Relaxed structures: P42/mnm IrO2(110) on Fm-3m NbC(100)

1 cell of IrO2(110) on 2 of NbC(100), with [001] along [011]; the film is strained by +0.2% and +0.1% in the plane and +0.1% along its normal. The learned potential PET-MAD placed the film on the substrate, for up to three pairs of terminations. DFT then relaxed up to 6 Å on each side of the interface, with the rest of the substrate held and the rest of the film rigid, and the same atoms of each slab alone.

The interface (12 C, 8 Ir, 12 Nb and 16 O atoms), relaxed in r2SCAN+rVV10:
48
Lattice="3.1643 0 0 0 6.3287 0 0 0 38.4" pbc="T T F"
C 0.004 0 6.615
C 0.004 3.164 6.615
Nb 1.586 1.584 6.832
Nb 1.586 4.749 6.832
C 1.584 1.581 8.897
C 1.584 4.746 8.897
Nb 0.002 0 8.953
Nb 0.002 3.164 8.953
C 0 0 11.15
Nb 1.582 1.582 11.15
C 0 3.164 11.15
Nb 1.582 4.747 11.15
Nb 0.001 0 13.415
C 1.582 1.585 13.369
Nb 0 3.164 13.418
C 1.582 4.743 13.369
Nb 1.582 1.554 15.616
C 0 3.164 15.633
Nb 1.582 4.775 15.616
C 0 0 15.68
Nb 0 0 17.933
C 1.583 1.577 17.86
Nb 0 3.164 17.861
C 1.582 4.752 17.86
O 0.001 3.165 19.851
Ir 0.001 0.001 20.744
O 1.583 1.209 20.879
O 1.583 5.122 20.878
Ir 1.583 3.165 21.06
O 0.001 3.166 22.264
O 0 6.327 23.033
O 1.582 1.948 24.218
Ir 0 3.163 24.213
O 1.582 4.378 24.222
Ir 1.582 6.328 24.215
O 0 0.001 25.423
O 0 3.158 26.166
O 1.582 1.209 27.392
Ir 1.582 3.159 27.384
O 1.583 5.108 27.392
Ir 0 6.324 27.39
O 0 3.15 28.581
O 3.164 0.001 29.334
Ir 0 3.17 30.497
Ir 1.583 0.005 30.583
O 1.582 1.966 30.616
O 1.582 4.372 30.625
O 3.164 0.008 31.729

The strained slab of P42/mnm IrO2(110) alone (8 Ir and 16 O atoms), relaxed in r2SCAN+rVV10:
24
Lattice="3.1643 0 0 0 6.3287 0 0 0 25.6" pbc="T T F"
O 0.001 3.182 6.859
O 1.583 1.233 8.026
Ir 1.583 3.188 8.022
O 1.583 5.143 8.016
Ir 0.001 0.025 8.114
O 0.001 3.183 9.252
O 0.001 6.308 10.02
Ir 1.583 0.003 11.22
O 1.583 1.958 11.197
Ir 0.001 3.168 11.2
O 1.583 4.376 11.215
O 0.001 0.006 12.428
O 0.001 3.163 13.171
Ir 0.001 0 14.395
O 1.582 1.214 14.397
Ir 1.583 3.164 14.389
O 1.583 5.113 14.397
O 0 3.155 15.585
O 0 0.005 16.338
Ir 0.001 3.175 17.502
Ir 1.583 0.01 17.588
O 1.583 1.97 17.621
O 1.583 4.377 17.63
O 0 0.013 18.734
